Relaxed point defects in ZnP2O6 (C2/c)

Each is one defect in a periodic cell, named by the atoms that it adds and removes. Nearby atoms may have rearranged, and its site needn't be the most stable one. Unless it was free, the lattice is the bulk crystal's, which may come from another functional.

One interstitial Ru atom (O72P24RuZn12, charge +2), loosely relaxed in r2SCAN:
109
Lattice="-4.7834 0 8.7268 6.9944 0 8.7091 -5.8889 12.4203 0.0088" pbc="T T T"
O -0.963 2.026 0.724
O -3.259 9.013 1.641
P -4.511 8.235 1.657
Zn -1.183 0.452 2.18
O 0.845 0.676 2.776
O -2.562 5.097 2.997
O -5.055 7.694 2.96
O -1.514 7.298 3.537
O -1.41 2.025 3.626
O -3.728 11.264 3.776
P -2.128 6.117 4.144
Zn 0.581 2.054 4.32
Zn -5.231 6.115 4.476
P -2.619 10.436 4.547
P -2.586 2.195 4.555
O -0.998 5.31 4.905
O 2.551 2.099 5.077
O -3.312 6.312 5.073
O -3.271 9.247 5.112
O -6.871 9.556 5.108
O -3.215 1.016 5.151
O 0.113 8.809 5.612
O 0.067 0.616 5.663
O -2.174 3.227 5.71
O -2.216 11.426 5.727
O 0.324 3.451 5.853
O -5.627 7.582 5.914
P -0.964 4.195 6.047
P 4.846 0.018 6.1
P -6.914 8.329 6.133
Zn 2.308 3.628 6.541
Zn -3.576 7.915 6.545
P -0.232 0.029 6.971
P -0.239 8.333 6.954
O -7.427 11.711 7.132
O -1.528 7.586 7.167
O 4.536 0.613 7.401
O -4.976 3.248 7.382
O -1.196 4.786 7.372
O -4.942 11.447 7.365
O 0.96 7.409 7.479
O -7.273 8.792 7.478
O -3.951 1.023 7.913
O 1.946 5.119 7.872
O 2.069 2.105 7.993
O -3.833 6.314 8.013
O -3.886 9.262 7.962
O -0.284 9.546 7.995
O -0.241 1.109 8.14
O -6.16 5.334 8.165
P -4.571 2.199 8.524
P 1.422 6.307 8.516
P -4.538 10.446 8.537
Zn -1.908 6.118 8.61
Zn 4.043 2.053 8.742
Zn -7.687 10.397 8.691
P 0.85 10.314 8.79
P 0.881 1.929 8.902
P -5.022 6.119 8.935
O -3.42 3.001 9.272
O 2.593 7.08 9.284
O -3.428 11.265 9.315
O -5.739 10.251 9.438
O 0.231 3.116 9.469
O 0.288 6.111 9.542
O 0.243 11.429 9.507
O -5.621 7.302 9.555
O 1.208 9.117 9.873
O 3.472 3.521 10.043
O -8.233 11.777 10.032
O 1.281 0.933 10.079
O -4.599 5.083 10.072
O -2.105 7.699 10.136
O -2.101 4.853 10.212
O 3.775 0.68 10.295
P -3.397 4.096 10.421
P -3.418 12.367 10.469
Zn -0.092 4.372 10.905
Ru -0.08 7.644 10.903
Zn -5.968 8.725 10.906
P -8.525 12.361 11.345
P 3.234 4.1 11.367
P -2.65 8.23 11.443
O -3.895 9.019 11.459
O 1.937 4.854 11.579
O -1.447 0.931 11.71
O -3.636 3.525 11.748
O -3.718 11.785 11.781
O -1.371 9.1 11.949
O -0.463 6.097 12.242
O -0.39 3.107 12.333
O -0.396 11.41 12.265
O -6.201 10.251 12.371
O 3.266 3.015 12.524
O -2.763 7.067 12.516
P -1.045 1.919 12.894
P -1.006 10.313 13.008
Zn -4.252 10.406 13.123
P -1.586 6.299 13.28
O 0.071 1.089 13.651
O -2.244 10.477 13.832
O -2.103 5.113 13.935
O -1.116 7.409 14.303
O 1.03 4.787 14.415
O -4.515 11.707 14.694
Zn -2.473 12.084 15.258
P 0.802 4.205 15.745
O -0.483 3.458 15.943
O -2.698 10.458 16.685

One interstitial Ru atom (O72P24RuZn12, charge +4, atomic moments summing to 1.9 μB), loosely relaxed in r2SCAN:
109
Lattice="-4.7834 0 8.7268 6.9944 0 8.7091 -5.8889 12.4203 0.0088" pbc="T T T"
O -1.01 2.048 0.672
O -3.3 9.045 1.657
P -4.621 8.405 1.928
Zn -1.187 0.213 2.378
P -3.765 12.416 2.653
O 0.816 0.701 2.819
O -2.405 5.247 3.198
O -4.954 7.804 3.213
O -1.379 1.844 3.601
O -1.462 7.48 3.642
O -7.21 11.12 3.749
O -3.76 11.277 3.758
P -2.62 2.279 4.319
P -2.05 6.326 4.323
Zn 0.546 2.041 4.375
P -2.631 10.478 4.52
O 2.525 2.057 5.109
O -0.918 5.549 5.102
O -3.268 9.281 5.075
O -3.296 6.451 5.166
O -2.264 3.455 5.322
O -7.174 9.375 5.577
O 0.041 0.607 5.661
O 0.015 8.933 5.667
O -2.231 11.453 5.7
O 0.191 3.48 5.949
O -5.747 7.38 5.969
P -1.09 4.265 6.054
P -1.025 12.409 6.077
P -7.109 7.943 6.181
Zn 2.274 3.557 6.452
Zn -3.519 7.976 6.503
P -0.251 0.08 6.992
P -0.299 8.458 7.01
O -1.536 7.635 7.218
O -7.461 11.793 7.201
O 4.563 0.495 7.407
O -4.837 3.209 7.381
O -1.561 4.69 7.381
O -4.979 11.498 7.424
O 0.969 7.528 7.459
O -7.508 7.887 7.68
O 2.333 5.507 7.825
O -4.011 0.905 7.887
O -6.106 5.283 7.94
O -3.98 9.244 7.889
O -0.173 1.241 8.088
O 2.168 2.288 8.1
O -0.289 9.585 8.119
O -3.855 6.46 8.174
P -4.565 2.091 8.537
P 1.312 6.448 8.498
P -4.602 10.414 8.511
Zn 4.109 1.856 8.653
Zn -1.84 6.201 8.723
Ru 4.049 6.197 8.711
Zn -7.793 10.55 8.793
P 0.92 1.993 8.936
P -4.995 5.952 8.947
P 0.882 10.306 8.916
O -3.391 2.807 9.334
O 0.172 5.95 9.278
O -5.851 10.114 9.343
O -3.513 11.165 9.363
O 2.428 7.119 9.5
O 0.303 3.168 9.555
O -6.018 6.888 9.625
O 0.325 11.491 9.564
O 3.829 4.509 9.764
O 1.296 0.911 10.026
O -4.652 4.865 9.98
O -8.246 11.91 10.041
O -2.116 7.718 10.062
O 1.157 9.19 10.074
O 3.776 0.613 10.248
O -2.147 4.765 10.225
P -3.383 3.94 10.437
P -3.434 12.326 10.459
Zn -0.163 4.431 10.945
Zn -5.953 8.855 10.997
P 3.426 4.459 11.263
P -2.588 8.14 11.389
O 2.062 5.019 11.468
O -3.871 8.924 11.496
O -1.454 0.952 11.748
O -3.696 3.47 11.782
O -3.727 11.799 11.789
O 3.491 3.029 11.872
O -1.418 8.95 12.127
O -0.382 5.951 12.284
O -2.763 6.853 12.337
O -6.209 10.351 12.34
O -0.416 3.123 12.37
P -1.054 1.927 12.927
P -1.633 6.08 13.121
Zn 1.66 6.195 13.077
P -1.062 10.127 13.129
Zn -4.229 10.358 13.074
O 0.076 1.127 13.69
O 3.527 1.287 13.7
O -2.222 4.928 13.805
O -2.304 10.563 13.848
O 1.287 4.586 14.231
O -1.283 7.163 14.243
O -4.5 11.702 14.628
Zn -2.496 12.196 15.067
P 0.945 3.993 15.518
O -0.377 3.355 15.786
O -2.673 10.349 16.781

One interstitial Ru atom (O72P24RuZn12, atomic moments summing to 1.9 μB), loosely relaxed in r2SCAN:
109
Lattice="-4.7834 0 8.7268 6.9944 0 8.7091 -5.8889 12.4203 0.0088" pbc="T T T"
O -0.963 1.945 0.741
O -3.227 8.936 1.615
P -4.539 8.242 1.698
Zn -1.133 0.428 2.237
O 0.919 0.702 2.8
O -2.584 5.13 2.929
O -5.098 7.735 2.984
O -1.526 7.309 3.516
O -1.418 2.149 3.661
O -3.678 11.23 3.74
O -7.205 11.907 3.981
P -2.173 6.137 4.097
Zn 0.583 2.093 4.34
P -2.552 10.39 4.497
P -2.606 2.266 4.579
O -1.064 5.323 4.884
O -3.374 6.32 4.998
O -6.824 9.605 4.973
O 2.554 2.118 5.084
O -3.224 9.224 5.086
O -3.269 1.103 5.166
O 0.075 8.855 5.664
O -2.167 11.409 5.665
O 0.152 0.771 5.79
O -2.201 3.265 5.767
O -5.751 7.571 5.85
O 0.307 3.536 5.873
P -6.99 8.421 6.017
P -0.998 4.253 6.06
Zn -3.657 7.874 6.489
Zn 2.272 3.651 6.654
P -0.217 0.097 7.031
P -0.271 8.373 7.004
O -7.397 11.762 7.149
O -1.58 7.664 7.21
O 4.571 0.507 7.403
O -4.959 3.19 7.431
O -1.243 4.863 7.374
O -7.298 8.9 7.372
O -4.921 11.518 7.416
O 0.909 7.4 7.471
O -3.971 6.231 7.79
O -3.973 0.942 7.888
O -3.916 9.28 7.863
O 2.066 2.095 8.025
O 1.749 5.086 8.035
O -6.237 5.246 8.131
O -0.255 9.568 8.07
O -0.257 1.138 8.241
P -4.569 2.109 8.534
P -4.528 10.44 8.516
Zn -1.965 6.172 8.639
P 1.25 6.334 8.603
Zn 4.072 1.97 8.729
Zn -7.696 10.355 8.711
P -5.057 6.071 8.835
P 0.918 10.338 8.825
P 0.903 1.926 8.974
O -3.411 2.849 9.323
O 2.464 7.065 9.335
O -3.397 11.209 9.317
O -5.712 10.218 9.429
O -5.721 7.215 9.473
O 0.355 11.492 9.521
O 0.298 3.109 9.584
O 0.058 6.287 9.558
O -4.594 4.969 9.911
O 1.307 9.22 9.902
O 3.485 3.461 10.047
O -3.051 7.141 9.96
O -8.173 11.807 10.025
O 1.329 0.887 10.095
O -2.075 4.693 10.187
O 3.812 0.619 10.302
P -3.408 4.03 10.394
P -3.378 12.303 10.477
Zn -0.145 4.454 10.925
Zn -5.793 8.656 10.877
P 3.217 4.115 11.33
P -2.68 7.795 11.264
Ru -0.515 8.017 11.337
P -8.468 12.366 11.352
O 1.916 4.87 11.5
O -1.026 9.96 11.507
O -3.778 8.825 11.589
O -1.386 0.918 11.748
O -3.71 3.551 11.75
O -3.711 11.738 11.783
O -0.387 3.125 12.348
O -6.14 10.211 12.33
O -0.433 6.074 12.384
O 3.251 3.099 12.548
O -2.898 6.654 12.524
P -1.025 1.938 12.927
P -0.862 10.588 12.877
Zn 1.654 6.118 13.146
Zn -4.047 10.227 13.062
P -1.63 6.264 13.355
O 0.096 1.129 13.698
O -2.117 10.559 13.745
O -1.908 5.14 14.241
O -1.264 7.576 14.205
O 1.125 4.671 14.398
O -4.466 11.684 14.616
P -5.772 12.394 14.809
Zn -2.436 12.038 15.184
P 0.811 4.123 15.725
O -0.458 3.334 15.905
O -2.676 10.478 16.647

One interstitial Ru atom (O72P24RuZn12, charge -2), loosely relaxed in r2SCAN:
109
Lattice="-4.7834 0 8.7268 6.9944 0 8.7091 -5.8889 12.4203 0.0088" pbc="T T T"
O -0.971 1.955 0.758
O -3.176 8.96 1.506
P -4.457 8.214 1.716
Zn -1.138 0.581 2.379
O 0.914 0.762 2.832
O -2.644 5.224 2.89
O -4.785 7.633 3.019
O -1.676 7.407 3.543
O -1.388 2.221 3.706
O -3.743 11.275 3.822
P -2.256 6.186 4.091
O -7.014 11.953 4.154
Zn 0.606 2.139 4.426
P -2.581 10.443 4.542
P -2.591 2.349 4.604
O -1.086 5.37 4.795
O -6.828 9.519 4.826
O -3.421 6.276 5.047
O 2.558 2.072 5.063
O -3.259 1.182 5.177
O -3.23 9.281 5.159
O 0.033 9.014 5.734
O -2.15 11.471 5.691
O -2.181 3.336 5.789
O 0.33 3.674 5.84
O -5.731 7.563 5.817
P -6.99 8.407 5.919
O 0.075 1.016 6.012
P -0.983 4.361 6.024
Zn -3.738 7.864 6.477
Zn 2.287 3.648 6.72
P -0.285 8.404 7.024
P -0.205 0.183 7.185
O -1.602 7.729 7.225
O -7.419 11.866 7.242
O -1.253 5.037 7.292
O -7.298 8.951 7.257
O -4.982 11.446 7.268
O 4.642 0.569 7.398
O -4.97 3.167 7.417
O 0.906 7.415 7.381
O -3.95 6.243 7.843
O -4.004 0.916 7.908
O -3.923 9.264 7.865
O 1.869 5.173 7.973
O 2.025 2.178 8.074
O -6.232 5.247 8.104
O -0.228 9.518 8.209
O -0.111 0.95 8.537
P -4.598 2.1 8.54
P 1.265 6.367 8.546
P -4.5 10.488 8.45
Zn -1.921 6.237 8.701
Zn -7.621 10.385 8.667
Zn 3.873 1.824 8.846
P -5.077 6.065 8.833
P 0.994 10.291 8.9
O -3.397 11.378 9.099
P 0.913 2.086 9.172
O 0.073 3.338 9.209
O -3.428 2.869 9.3
O 2.46 7.148 9.26
O -5.677 10.263 9.389
O 0.08 6.302 9.47
O -5.737 7.208 9.477
O 0.364 11.445 9.606
O -4.633 4.985 9.934
O 3.649 3.481 10.037
O -2.957 7.272 10.007
O 1.344 9.236 10.061
O -8.288 11.738 10.078
O -2.13 4.75 10.164
O 3.957 0.482 10.365
P -3.432 4.041 10.381
O 1.408 1.576 10.455
P -2.611 11.504 10.567
Ru -0.985 10.064 10.705
Zn -0.135 4.443 10.807
Zn -5.92 8.716 10.84
P 3.233 4.122 11.284
O 1.9 4.815 11.398
P -2.88 7.802 11.393
P -8.507 12.366 11.387
O -3.718 11.531 11.585
O -1.383 0.873 11.733
O -3.717 3.546 11.732
O -1.564 8.446 11.717
O -4.075 8.672 11.72
O -0.473 3.139 12.264
O -0.379 5.984 12.35
O -6.212 10.276 12.33
O -2.848 6.599 12.485
O 3.29 3.174 12.554
P -0.791 10.662 12.79
P -1.032 1.936 12.879
Zn 1.564 6.125 13.046
Zn -4.049 10.297 13.051
P -1.543 6.179 13.297
O 0.113 1.177 13.671
O -2.05 10.632 13.71
O -1.93 5.054 14.15
O -1.219 7.455 14.218
O 1.146 4.655 14.387
O -4.432 11.748 14.588
P 0.15 0.037 14.786
Zn -2.345 12.083 15.144
P 0.799 4.101 15.704
O -0.461 3.325 15.898
O -2.657 10.442 16.682

One interstitial Ru atom (O72P24RuZn12, charge -4), loosely relaxed in r2SCAN:
109
Lattice="-4.7834 0 8.7268 6.9944 0 8.7091 -5.8889 12.4203 0.0088" pbc="T T T"
Ru -2.88 6.644 0.372
O -0.994 1.899 0.734
P -3.854 8.041 1.855
O -2.951 9.31 1.985
Zn -1.205 0.34 2.156
O 0.815 0.683 2.799
O -2.582 5.071 3.156
O -4.473 7.619 3.16
O -1.519 1.875 3.615
O -7.326 11.366 3.627
O -3.668 11.357 3.792
O -1.554 7.329 3.883
Zn 0.332 2.064 4.334
P -2.189 6.064 4.29
P -2.795 1.951 4.509
P -2.582 10.519 4.601
O 2.465 2.131 5.003
O -1.073 5.211 5.019
O -3.368 6.198 5.246
O -3.245 9.358 5.187
O -6.84 9.57 5.273
O -2.816 0.723 5.373
O -2.437 3.174 5.594
O 0.136 0.498 5.693
O -5.598 7.534 5.812
O -0.137 9.046 5.754
O -2.222 11.546 5.77
O 0.043 3.272 5.962
P -1.254 4.045 6.102
P -6.872 8.233 6.145
Zn 2.279 3.622 6.383
Zn -3.738 7.788 6.577
O 0.411 6.888 6.852
P -0.408 8.229 6.946
P -0.183 0.001 7.031
O -1.808 7.741 7.239
O -7.301 11.593 7.285
O 4.557 0.666 7.417
O -1.61 4.651 7.406
O -4.799 11.586 7.507
O -7.154 8.567 7.572
O -4.038 1.299 7.736
O -5.203 3.57 7.677
O 1.468 4.735 7.704
O -3.969 9.291 7.905
O 2.064 2.085 8.032
O -0.266 1.162 8.125
P 1.09 6.111 8.105
O 0.044 9.03 8.234
O -4.235 6.422 8.261
O 2.258 7.029 8.281
P -4.681 2.361 8.531
P -4.492 10.464 8.598
Zn 4.059 2.179 8.689
Zn -2.116 6.247 8.732
P 0.878 1.918 8.93
Zn -7.642 10.293 8.885
P 1.11 9.948 9.005
O 0.028 6.094 9.211
O -3.537 3.042 9.384
P -5.284 6.459 9.44
O -3.34 11.153 9.431
O -5.685 10.326 9.492
O 0.214 3.036 9.6
O 0.355 11.066 9.628
O 3.779 3.634 9.917
O 1.278 0.821 10.025
O -2.098 7.907 10.044
O 1.732 8.965 10.012
O -8.243 11.892 10.012
O 3.812 0.652 10.192
O -4.89 4.987 10.197
O -2.328 4.972 10.308
P 3.514 5.017 10.447
O -4.745 7.481 10.425
P -3.597 4.18 10.522
P -3.364 12.371 10.49
Zn 0.096 4.641 10.743
O 2.075 5.047 11.099
P -2.643 0.007 11.34
Zn -5.867 8.769 11.259
P -2.481 8.319 11.398
O -1.465 1.02 11.671
O -3.632 9.222 11.716
O -3.732 3.524 11.839
O -3.64 11.892 11.843
O -1.184 9.066 11.991
O -0.497 3.23 12.246
O -0.261 6.105 12.284
O -2.599 7.065 12.391
O 2.97 2.353 12.534
O -6.106 10.41 12.497
P -1.094 2.039 12.847
Zn 1.814 5.993 12.934
P -0.947 10.237 13.039
P -1.458 6.3 13.178
Zn -4.104 10.464 13.227
O 0.016 1.191 13.628
O -2.082 5.162 13.853
O -2.173 10.408 13.893
O 1.22 4.516 14.158
O -1.096 7.423 14.269
O -4.495 11.848 14.674
P 0.073 0.131 14.815
P 0.607 4.294 15.498
Zn -2.448 12.049 15.472
O -0.517 3.25 15.57
O 0.14 5.556 16.143
O -2.592 10.402 16.739

One interstitial Ru atom (O72P24RuZn12, charge -3, atomic moments summing to 0.9 μB), loosely relaxed in r2SCAN:
109
Lattice="-4.7834 0 8.7268 6.9944 0 8.7091 -5.8889 12.4203 0.0088" pbc="T T T"
Ru -2.839 6.666 0.409
O -0.995 1.911 0.751
P -3.999 8.105 1.867
O -2.955 9.252 1.919
Zn -1.208 0.354 2.182
O 0.818 0.68 2.796
O -2.541 5.068 3.145
O -4.555 7.66 3.179
O -1.508 1.903 3.608
O -7.316 11.358 3.631
O -1.572 7.343 3.823
O -3.682 11.336 3.789
Zn 0.342 2.056 4.332
P -2.172 6.08 4.281
P -2.783 1.98 4.503
P -2.589 10.522 4.608
O 2.466 2.113 4.999
O -1.051 5.256 5.025
O -3.363 6.212 5.217
O -3.24 9.349 5.186
O -6.848 9.56 5.279
O -2.802 0.757 5.372
O -2.418 3.216 5.578
O 0.148 0.51 5.695
O -0.134 9.028 5.738
O -5.596 7.526 5.837
O -2.227 11.547 5.772
O 0.062 3.292 5.947
P -1.23 4.07 6.095
P -6.874 8.228 6.153
Zn 2.246 3.588 6.38
Zn -3.713 7.811 6.552
O 0.466 6.906 6.877
P -0.393 8.224 6.94
P -0.181 0.007 7.028
O -1.785 7.714 7.227
O -7.309 11.606 7.264
O 4.564 0.661 7.422
O -1.574 4.669 7.406
O -4.809 11.574 7.505
O -7.155 8.564 7.584
O -4.076 1.302 7.715
O -5.227 3.585 7.695
O 1.489 4.728 7.722
O -3.968 9.278 7.908
O 2.065 2.078 8.043
O -0.265 1.16 8.13
P 1.111 6.098 8.125
O -4.201 6.38 8.222
O 0.027 9.051 8.227
O 2.314 6.99 8.313
P -4.695 2.359 8.53
P -4.491 10.457 8.595
Zn 4.052 2.149 8.706
Zn -2.072 6.238 8.724
Zn -7.631 10.334 8.845
P 0.877 1.912 8.942
P 1.082 9.983 8.977
O 0.06 6.111 9.235
O -3.529 3.035 9.363
P -5.229 6.404 9.388
O -3.34 11.149 9.425
O -5.685 10.32 9.495
O 0.223 3.038 9.61
O 0.346 11.087 9.628
O 3.793 3.659 9.891
O 1.274 0.812 10.034
O 1.689 8.977 10.003
O -8.251 11.867 10.019
O -2.131 7.878 10.055
O 3.807 0.654 10.202
O -4.849 4.996 10.188
O -2.298 4.956 10.295
O -4.817 7.499 10.338
P -3.56 4.155 10.511
P 3.527 5.001 10.487
P -3.365 12.361 10.491
Zn 0.081 4.624 10.781
O 2.097 5.065 11.118
Zn -5.834 8.823 11.257
P -2.487 8.302 11.413
P -8.534 12.417 11.35
O -1.459 0.998 11.674
O -3.663 9.181 11.721
O -3.719 3.516 11.828
O -3.633 11.87 11.842
O -1.202 9.067 11.995
O -0.496 3.217 12.249
O -0.266 6.097 12.292
O -2.604 7.047 12.404
O 2.979 2.382 12.532
O -6.121 10.412 12.489
P -1.092 2.024 12.846
Zn 1.798 5.997 12.97
P -0.949 10.238 13.044
P -1.461 6.284 13.194
Zn -4.106 10.461 13.226
O 0.021 1.188 13.633
O -2.079 5.144 13.868
O -2.177 10.422 13.891
O 1.18 4.544 14.193
O -1.095 7.412 14.281
O -4.501 11.835 14.671
P 0.073 0.129 14.819
Zn -2.471 12.07 15.432
P 0.575 4.286 15.527
O -0.541 3.245 15.589
O 0.085 5.55 16.188
O -2.606 10.409 16.729

One interstitial Ru atom (O72P24RuZn12, charge -1, atomic moments summing to 1 μB), loosely relaxed in r2SCAN:
109
Lattice="-4.7834 0 8.7268 6.9944 0 8.7091 -5.8889 12.4203 0.0088" pbc="T T T"
O -0.972 1.985 0.753
O -3.173 8.96 1.504
P -4.446 8.201 1.713
Zn -1.102 0.664 2.349
O 0.917 0.768 2.83
O -2.64 5.219 2.896
O -4.78 7.633 3.02
O -1.656 7.397 3.551
O -1.385 2.212 3.706
O -3.744 11.278 3.821
O -7.032 11.899 4.031
P -2.247 6.178 4.098
Zn 0.62 2.147 4.424
P -2.586 10.452 4.549
P -2.59 2.337 4.606
O -1.086 5.351 4.803
O -6.858 9.52 4.817
O 2.564 2.076 5.062
O -3.415 6.278 5.05
O -3.243 1.152 5.162
O -3.229 9.286 5.162
O 0.037 8.993 5.727
O -2.155 11.478 5.699
O -2.183 3.315 5.796
O 0.324 3.647 5.845
O -5.724 7.583 5.817
P -6.992 8.399 5.935
O 0.061 0.959 5.957
P -0.986 4.342 6.031
Zn -3.704 7.864 6.479
Zn 2.275 3.644 6.709
P -0.277 8.375 7.012
P -0.213 0.166 7.158
O -1.595 7.708 7.223
O -7.425 11.841 7.22
O -1.248 5.015 7.302
O -7.301 8.973 7.256
O -4.977 11.436 7.271
O 4.647 0.569 7.41
O -4.962 3.181 7.409
O 0.914 7.4 7.378
O -4.01 0.926 7.929
O -3.938 6.252 7.856
O -3.903 9.264 7.881
O 1.877 5.158 7.975
O 2.025 2.166 8.052
O -6.225 5.254 8.107
O -0.224 9.5 8.198
O -0.127 0.955 8.493
P -4.591 2.127 8.538
P 1.274 6.352 8.548
P -4.503 10.482 8.451
Zn -1.921 6.219 8.701
Zn -7.616 10.399 8.686
Zn 3.89 1.882 8.806
P -5.073 6.073 8.836
P 0.987 10.269 8.894
O -3.383 11.37 9.11
P 0.914 2.066 9.152
O 0.085 3.319 9.222
O -3.422 2.888 9.298
O 2.47 7.14 9.259
O -5.669 10.272 9.403
O 0.089 6.291 9.472
O -5.722 7.223 9.477
O 0.297 11.387 9.639
O -4.626 5.001 9.944
O 3.642 3.476 10.045
O -2.916 7.305 10.02
O 1.349 9.229 10.052
O -8.297 11.742 10.076
O -2.124 4.765 10.176
O 3.98 0.492 10.351
O 1.409 1.512 10.415
P -3.427 4.055 10.387
P -2.653 11.58 10.559
Ru -1.018 10.046 10.692
Zn -0.125 4.439 10.804
Zn -5.934 8.707 10.845
P 3.234 4.12 11.292
O 1.902 4.811 11.405
P -2.895 7.806 11.415
P -8.503 12.37 11.387
O -3.7 11.538 11.614
O -1.379 0.871 11.734
O -3.716 3.55 11.734
O -1.577 8.491 11.735
O -4.074 8.698 11.722
O -0.46 3.136 12.26
O -6.209 10.285 12.34
O -0.381 6.002 12.351
O -2.847 6.625 12.5
O 3.292 3.164 12.559
P -0.829 10.634 12.836
P -1.027 1.939 12.878
Zn 1.575 6.123 13.044
Zn -4.124 10.317 13.069
P -1.538 6.179 13.305
O 0.116 1.177 13.676
O -2.08 10.633 13.719
O -1.942 5.05 14.14
O -1.218 7.455 14.23
O 1.135 4.673 14.385
O -4.438 11.748 14.594
P 0.144 0.044 14.793
Zn -2.377 12.112 15.18
P 0.801 4.114 15.702
O -0.458 3.332 15.898
O -2.671 10.48 16.691

One interstitial Ru atom (O72P24RuZn12, charge +1, atomic moments summing to 1 μB), loosely relaxed in r2SCAN:
109
Lattice="-4.7834 0 8.7268 6.9944 0 8.7091 -5.8889 12.4203 0.0088" pbc="T T T"
O -0.985 1.959 0.743
O -3.29 9.012 1.619
P -4.554 8.257 1.681
Zn -1.16 0.454 2.247
O 0.904 0.692 2.804
O -2.587 5.131 2.931
O -5.115 7.723 2.964
O -1.509 7.315 3.481
O -1.413 2.119 3.651
O -3.639 11.243 3.713
O -7.246 11.796 3.905
P -2.157 6.149 4.079
Zn 0.592 2.077 4.335
Zn -5.305 6.103 4.478
P -2.532 10.393 4.476
P -2.596 2.259 4.572
O -1.045 5.344 4.873
O -3.353 6.349 4.987
O -3.219 9.226 5.047
O 2.55 2.123 5.097
O -3.248 1.099 5.175
O -6.75 9.721 5.262
O 0.107 8.806 5.642
O -2.18 3.278 5.742
O -2.151 11.396 5.657
O 0.098 0.737 5.763
O 0.33 3.539 5.841
O -5.738 7.566 5.902
P -0.972 4.256 6.031
P -6.956 8.426 6.145
Zn -3.643 7.915 6.472
Zn 2.274 3.669 6.624
P -0.238 0.086 7.026
P -0.289 8.365 6.982
O -1.596 7.649 7.18
O -7.421 11.753 7.168
O 4.579 0.514 7.392
O -4.993 3.195 7.424
O -1.191 4.858 7.357
O -4.939 11.512 7.413
O 0.875 7.409 7.53
O -7.304 8.794 7.526
O -4.001 6.208 7.769
O -4.017 0.935 7.888
O -3.909 9.285 7.869
O 2.06 2.093 8.014
O 1.714 5.086 8.045
O -0.309 9.588 8.017
O -6.268 5.247 8.143
O -0.264 1.138 8.222
P -4.597 2.112 8.53
Zn -2.058 6.101 8.538
P -4.523 10.448 8.518
P 1.264 6.341 8.627
Zn 4.052 1.975 8.727
Zn -7.699 10.388 8.72
P -5.077 6.059 8.831
P 0.849 10.336 8.817
P 0.897 1.918 8.959
O -3.426 2.851 9.306
O 2.491 7.069 9.332
O -3.391 11.224 9.308
O -5.701 10.218 9.441
O -5.703 7.218 9.48
O 0.288 3.103 9.564
O 0.267 11.443 9.568
O 0.099 6.28 9.657
O -4.597 4.971 9.91
O -3.026 7.128 9.899
O 1.189 9.142 9.877
O 3.457 3.48 10.042
O -8.171 11.851 10.003
O 1.313 0.883 10.09
O -2.078 4.695 10.168
O 3.8 0.642 10.301
P -3.411 4.022 10.384
P -3.383 12.315 10.475
Zn -0.152 4.391 10.921
Zn -5.746 8.671 10.862
Ru -0.363 7.837 11.106
P -2.64 7.815 11.165
P 3.208 4.117 11.336
P -8.466 12.388 11.338
O 1.907 4.873 11.532
O -3.645 8.921 11.474
O -1.402 0.964 11.734
O -3.699 3.549 11.744
O -0.839 9.595 11.782
O -3.692 11.737 11.782
O -6.105 10.193 12.325
O -0.396 3.156 12.387
O -0.45 6.203 12.362
O 3.259 3.088 12.543
O -2.862 6.814 12.5
P -1.031 1.948 12.935
P -0.806 10.49 13.017
Zn -4.041 10.238 13.065
P -1.637 6.383 13.37
O 0.091 1.122 13.682
O -2.114 10.511 13.795
O -1.941 5.233 14.209
O -1.24 7.67 14.212
O 1.081 4.691 14.403
O -4.46 11.682 14.608
P -5.767 12.395 14.801
Zn -2.447 12.05 15.19
P 0.78 4.13 15.728
O -0.496 3.351 15.898
O -2.714 10.474 16.691
